Relaxed structures from a DFT study of CO2 adsorbed on Mo/Si-terminated tetragonal MoSi2(110)

They can include metastable forms and reference structures, such as a clean host or a free molecule. Learned potentials proposed many of the starting structures, and made any amorphous part.

A slab (CMo28O2Si56), relaxed in rev-vdW-DF2 with the first 42 atoms held:
87
Lattice="12.0174 0 0 -6.0044 10.4182 0 0 0 25" pbc="T T F"
Si 10.746 0.245 6
Mo 8.155 0.744 6
Si 5.564 1.243 6
Si 3.021 1.733 6
Mo 0.43 2.232 6
Si 9.857 2.732 6
Si 7.314 3.222 6
Mo 4.723 3.721 6
Si 2.132 4.22 6
Si -0.411 4.71 6
Mo -3.002 5.209 6
Si 6.424 5.708 6
Si 3.881 6.198 6
Mo 1.29 6.697 6
Si -1.301 7.197 6
Si -3.844 7.686 6
Mo 5.583 8.186 6
Si 2.992 8.685 6
Si 0.449 9.175 6
Mo -2.142 9.674 6
Si -4.733 10.173 6
Mo 0 0 8.274
Si 9.426 0.499 8.274
Si 6.884 0.989 8.274
Mo 4.293 1.488 8.274
Si 1.702 1.988 8.274
Si -0.841 2.477 8.274
Mo 8.585 2.977 8.274
Si 5.994 3.476 8.274
Si 3.451 3.966 8.274
Mo 0.86 4.465 8.274
Si -1.731 4.964 8.274
Si 7.744 5.454 8.274
Mo 5.153 5.953 8.274
Si 2.562 6.452 8.274
Si 0.019 6.942 8.274
Mo -2.572 7.441 8.274
Si 6.854 7.941 8.274
Si 4.312 8.431 8.274
Mo 1.721 8.93 8.274
Si -0.871 9.429 8.274
Si -3.413 9.919 8.274
Mo 8.158 0.743 10.52
Mo 0.434 2.225 10.508
Mo 4.729 3.713 10.508
Mo -2.998 5.21 10.521
Si 3.902 6.184 10.52
Si -1.324 7.206 10.536
Mo 5.577 8.186 10.518
Mo -2.148 9.678 10.506
Si 10.743 0.248 10.57
Si 5.574 1.239 10.562
Si 3.02 1.733 10.559
Si 9.863 2.732 10.555
Si 7.318 3.222 10.565
Si 2.127 4.207 10.58
Si -0.407 4.701 10.601
Si 6.437 5.704 10.563
Mo 1.289 6.695 10.598
Si -3.862 7.692 10.554
Si 2.997 8.695 10.588
Si 0.446 9.182 10.59
Si -4.739 10.174 10.568
Mo -0.004 0.013 12.722
Mo 4.303 1.479 12.702
Mo 8.607 2.984 12.706
Mo 5.168 5.929 12.697
Mo -2.622 7.472 12.698
Si 9.381 0.504 12.836
Si 6.929 1.023 12.831
Si 1.694 1.991 12.808
Si -0.811 2.498 12.789
Si 5.986 3.466 12.822
Si 3.501 3.922 12.802
Mo 0.885 4.447 12.769
Si 7.775 5.454 12.84
Si 2.726 6.429 12.78
Si -0.193 6.957 12.831
Si 6.803 7.935 12.833
Si 4.349 8.436 12.844
Mo 1.718 8.962 12.788
Si -0.948 9.442 12.808
Si -3.401 9.942 12.82
Si -1.765 4.977 12.872
C 1.009 7.251 14.242
O 1.841 6.051 14.273
O 1.374 8.269 14.895

A slab (CMo28O2Si56), relaxed in rev-vdW-DF2 with the first 42 atoms held:
87
Lattice="12.0174 0 0 -6.0044 10.4182 0 0 0 25" pbc="T T F"
Si 10.746 0.245 6
Mo 8.155 0.744 6
Si 5.564 1.243 6
Si 3.021 1.733 6
Mo 0.43 2.232 6
Si 9.857 2.732 6
Si 7.314 3.222 6
Mo 4.723 3.721 6
Si 2.132 4.22 6
Si -0.411 4.71 6
Mo -3.002 5.209 6
Si 6.424 5.708 6
Si 3.881 6.198 6
Mo 1.29 6.697 6
Si -1.301 7.197 6
Si -3.844 7.686 6
Mo 5.583 8.186 6
Si 2.992 8.685 6
Si 0.449 9.175 6
Mo -2.142 9.674 6
Si -4.733 10.173 6
Mo 0 0 8.274
Si 9.426 0.499 8.274
Si 6.884 0.989 8.274
Mo 4.293 1.488 8.274
Si 1.702 1.988 8.274
Si -0.841 2.477 8.274
Mo 8.585 2.977 8.274
Si 5.994 3.476 8.274
Si 3.451 3.966 8.274
Mo 0.86 4.465 8.274
Si -1.731 4.964 8.274
Si 7.744 5.454 8.274
Mo 5.153 5.953 8.274
Si 2.562 6.452 8.274
Si 0.019 6.942 8.274
Mo -2.572 7.441 8.274
Si 6.854 7.941 8.274
Si 4.312 8.431 8.274
Mo 1.721 8.93 8.274
Si -0.871 9.429 8.274
Si -3.413 9.919 8.274
Mo 8.153 0.736 10.525
Mo 0.43 2.231 10.516
Mo 4.723 3.721 10.517
Mo -3.002 5.21 10.516
Mo 1.292 6.706 10.527
Mo 5.583 8.186 10.518
Mo -2.142 9.674 10.518
Si 10.747 0.245 10.568
Si 5.563 1.244 10.568
Si 3.021 1.734 10.569
Si 9.857 2.732 10.567
Si 7.314 3.222 10.567
Si 2.132 4.218 10.568
Si -0.412 4.708 10.567
Si 6.425 5.708 10.569
Si 3.884 6.198 10.566
Si -1.303 7.197 10.567
Si -3.845 7.686 10.57
Si 2.993 8.685 10.575
Si 0.448 9.175 10.575
Si -4.732 10.174 10.569
Mo 0.001 0.003 12.721
Mo 4.293 1.491 12.721
Mo 8.585 2.976 12.718
Mo 0.859 4.463 12.719
Mo 5.153 5.952 12.721
Mo -2.573 7.439 12.721
Si 9.41 0.516 12.82
Si 6.906 1.004 12.82
Si 1.677 1.99 12.824
Si -0.817 2.477 12.827
Si 5.971 3.478 12.827
Si 3.476 3.963 12.829
Si -1.757 4.963 12.829
Si 7.768 5.452 12.825
Si 2.544 6.432 12.811
Si 0.029 6.923 12.812
Si 6.831 7.943 12.829
Si 4.349 8.429 12.822
Mo 1.72 8.928 12.753
Si -0.907 9.433 12.823
Si -3.39 9.917 12.829
O 1.722 8.924 15.271
C 1.614 7.922 15.883
O 1.511 6.951 16.515

A slab (CMo28O2Si56), relaxed in rev-vdW-DF2 with the first 42 atoms held:
87
Lattice="12.0174 0 0 -6.0044 10.4182 0 0 0 25" pbc="T T F"
Si 10.746 0.245 6
Mo 8.155 0.744 6
Si 5.564 1.243 6
Si 3.021 1.733 6
Mo 0.43 2.232 6
Si 9.857 2.732 6
Si 7.314 3.222 6
Mo 4.723 3.721 6
Si 2.132 4.22 6
Si -0.411 4.71 6
Mo -3.002 5.209 6
Si 6.424 5.708 6
Si 3.881 6.198 6
Mo 1.29 6.697 6
Si -1.301 7.197 6
Si -3.844 7.686 6
Mo 5.583 8.186 6
Si 2.992 8.685 6
Si 0.449 9.175 6
Mo -2.142 9.674 6
Si -4.733 10.173 6
Mo 0 0 8.274
Si 9.426 0.499 8.274
Si 6.884 0.989 8.274
Mo 4.293 1.488 8.274
Si 1.702 1.988 8.274
Si -0.841 2.477 8.274
Mo 8.585 2.977 8.274
Si 5.994 3.476 8.274
Si 3.451 3.966 8.274
Mo 0.86 4.465 8.274
Si -1.731 4.964 8.274
Si 7.744 5.454 8.274
Mo 5.153 5.953 8.274
Si 2.562 6.452 8.274
Si 0.019 6.942 8.274
Mo -2.572 7.441 8.274
Si 6.854 7.941 8.274
Si 4.312 8.431 8.274
Mo 1.721 8.93 8.274
Si -0.871 9.429 8.274
Si -3.413 9.919 8.274
Mo 8.157 0.747 10.513
Mo 0.434 2.24 10.509
Mo 4.725 3.712 10.503
Mo 9.013 5.21 10.518
Mo 1.286 6.692 10.519
Si -3.835 7.697 10.546
Si 2.976 8.691 10.549
Mo -2.137 9.678 10.503
Si 10.747 0.254 10.598
Si 5.573 1.244 10.556
Si 3.022 1.737 10.558
Si 9.858 2.734 10.562
Si 7.317 3.221 10.564
Si 2.134 4.221 10.566
Si -0.413 4.708 10.566
Si 6.426 5.7 10.573
Si 3.874 6.185 10.574
Si -1.298 7.193 10.564
Mo 5.581 8.197 10.607
Si 0.439 9.176 10.562
Si -4.735 10.188 10.584
Mo 4.308 1.49 12.697
Mo 8.598 2.977 12.722
Mo 0.85 4.446 12.717
Mo 5.14 5.88 12.711
Mo -2.571 7.457 12.701
Mo 1.691 8.933 12.702
Mo 0.039 0.04 12.774
Si 9.365 0.481 12.839
Si 6.906 0.979 12.819
Si 1.705 1.988 12.812
Si -0.819 2.438 12.791
Si 5.976 3.461 12.795
Si 3.463 3.939 12.806
Si -1.747 4.981 12.815
Si 2.515 6.43 12.837
Si 0.032 6.929 12.832
Si 4.181 8.368 12.844
Si -0.899 9.437 12.829
Si -3.351 9.941 12.786
Si 7.766 5.418 12.851
Si 6.942 7.803 12.877
O 6.455 8.774 14.306
C 5.038 8.635 14.553
O 4.589 8.79 15.659

A slab (CMo28O2Si56), relaxed in rev-vdW-DF2 with the first 42 atoms held:
87
Lattice="12.0174 0 0 -6.0044 10.4182 0 0 0 25" pbc="T T F"
Si 10.746 0.245 6
Mo 8.155 0.744 6
Si 5.564 1.243 6
Si 3.021 1.733 6
Mo 0.43 2.232 6
Si 9.857 2.732 6
Si 7.314 3.222 6
Mo 4.723 3.721 6
Si 2.132 4.22 6
Si -0.411 4.71 6
Mo -3.002 5.209 6
Si 6.424 5.708 6
Si 3.881 6.198 6
Mo 1.29 6.697 6
Si -1.301 7.197 6
Si -3.844 7.686 6
Mo 5.583 8.186 6
Si 2.992 8.685 6
Si 0.449 9.175 6
Mo -2.142 9.674 6
Si -4.733 10.173 6
Mo 0 0 8.274
Si 9.426 0.499 8.274
Si 6.884 0.989 8.274
Mo 4.293 1.488 8.274
Si 1.702 1.988 8.274
Si -0.841 2.477 8.274
Mo 8.585 2.977 8.274
Si 5.994 3.476 8.274
Si 3.451 3.966 8.274
Mo 0.86 4.465 8.274
Si -1.731 4.964 8.274
Si 7.744 5.454 8.274
Mo 5.153 5.953 8.274
Si 2.562 6.452 8.274
Si 0.019 6.942 8.274
Mo -2.572 7.441 8.274
Si 6.854 7.941 8.274
Si 4.312 8.431 8.274
Mo 1.721 8.93 8.274
Si -0.871 9.429 8.274
Si -3.413 9.919 8.274
Mo 8.157 0.746 10.521
Mo 0.43 2.232 10.51
Mo 4.721 3.719 10.517
Mo -3.001 5.21 10.518
Mo 1.288 6.692 10.513
Mo -2.135 9.674 10.508
Si 10.746 0.239 10.575
Si 5.564 1.243 10.567
Si 3.017 1.728 10.568
Si 9.857 2.732 10.567
Si 7.313 3.224 10.568
Si 2.132 4.217 10.562
Si -0.415 4.707 10.563
Si 6.423 5.711 10.572
Si 3.886 6.197 10.587
Si -1.294 7.198 10.565
Si -3.845 7.687 10.569
Mo 5.577 8.17 10.555
Si 2.99 8.678 10.57
Si 0.446 9.177 10.557
Si -4.73 10.173 10.56
Mo 0.02 0.014 12.711
Mo 4.295 1.501 12.719
Mo 8.578 2.982 12.723
Mo 0.854 4.458 12.71
Mo -2.561 7.451 12.711
Mo 1.703 8.924 12.699
Si 9.393 0.536 12.841
Si 6.898 0.98 12.819
Si 1.674 2.007 12.822
Si -0.81 2.473 12.811
Si 5.97 3.472 12.802
Si 3.446 3.93 12.812
Si -1.758 4.983 12.827
Si 7.799 5.457 12.826
Mo 5.153 5.932 12.809
Si 2.527 6.468 12.797
Si 0.046 6.928 12.831
Si 6.875 7.974 12.825
Si -0.894 9.439 12.826
Si -3.378 9.918 12.809
Si 4.244 8.621 13.05
C 4.833 7.02 14.569
O 4.372 8.213 14.84
O 5.123 6.069 15.303

A slab (CMo28O2Si56), relaxed in rev-vdW-DF2 with the first 42 atoms held:
87
Lattice="12.0174 0 0 -6.0044 10.4182 0 0 0 25" pbc="T T F"
Si 10.746 0.245 6
Mo 8.155 0.744 6
Si 5.564 1.243 6
Si 3.021 1.733 6
Mo 0.43 2.232 6
Si 9.857 2.732 6
Si 7.314 3.222 6
Mo 4.723 3.721 6
Si 2.132 4.22 6
Si -0.411 4.71 6
Mo -3.002 5.209 6
Si 6.424 5.708 6
Si 3.881 6.198 6
Mo 1.29 6.697 6
Si -1.301 7.197 6
Si -3.844 7.686 6
Mo 5.583 8.186 6
Si 2.992 8.685 6
Si 0.449 9.175 6
Mo -2.142 9.674 6
Si -4.733 10.173 6
Mo 0 0 8.274
Si 9.426 0.499 8.274
Si 6.884 0.989 8.274
Mo 4.293 1.488 8.274
Si 1.702 1.988 8.274
Si -0.841 2.477 8.274
Mo 8.585 2.977 8.274
Si 5.994 3.476 8.274
Si 3.451 3.966 8.274
Mo 0.86 4.465 8.274
Si -1.731 4.964 8.274
Si 7.744 5.454 8.274
Mo 5.153 5.953 8.274
Si 2.562 6.452 8.274
Si 0.019 6.942 8.274
Mo -2.572 7.441 8.274
Si 6.854 7.941 8.274
Si 4.312 8.431 8.274
Mo 1.721 8.93 8.274
Si -0.871 9.429 8.274
Si -3.413 9.919 8.274
Mo 8.153 0.736 10.525
Mo 0.43 2.231 10.516
Mo 4.723 3.721 10.517
Mo -3.002 5.21 10.516
Mo 1.292 6.706 10.527
Mo 5.583 8.186 10.518
Mo -2.143 9.674 10.518
Si 10.747 0.245 10.568
Si 5.563 1.244 10.568
Si 3.021 1.734 10.569
Si 9.857 2.732 10.567
Si 7.314 3.222 10.567
Si 2.132 4.219 10.568
Si -0.412 4.708 10.567
Si 6.425 5.708 10.569
Si 3.884 6.198 10.567
Si -1.303 7.197 10.566
Si -3.845 7.686 10.57
Si 2.993 8.685 10.575
Si 0.448 9.175 10.575
Si -4.732 10.174 10.569
Mo 0.001 0.003 12.721
Mo 4.293 1.491 12.721
Mo 8.585 2.976 12.718
Mo 0.859 4.463 12.719
Mo 5.153 5.951 12.721
Mo -2.573 7.439 12.721
Si 9.41 0.515 12.82
Si 6.906 1.004 12.82
Si 1.677 1.99 12.825
Si -0.817 2.477 12.827
Si 5.97 3.478 12.827
Si 3.476 3.963 12.828
Si -1.757 4.963 12.829
Si 7.768 5.452 12.825
Si 2.544 6.432 12.812
Si 0.029 6.923 12.81
Si 6.831 7.943 12.829
Si 4.348 8.429 12.823
Mo 1.72 8.928 12.753
Si -0.908 9.433 12.822
Si -3.39 9.917 12.829
O 1.719 8.925 15.272
C 1.446 7.954 15.882
O 1.181 7.014 16.513
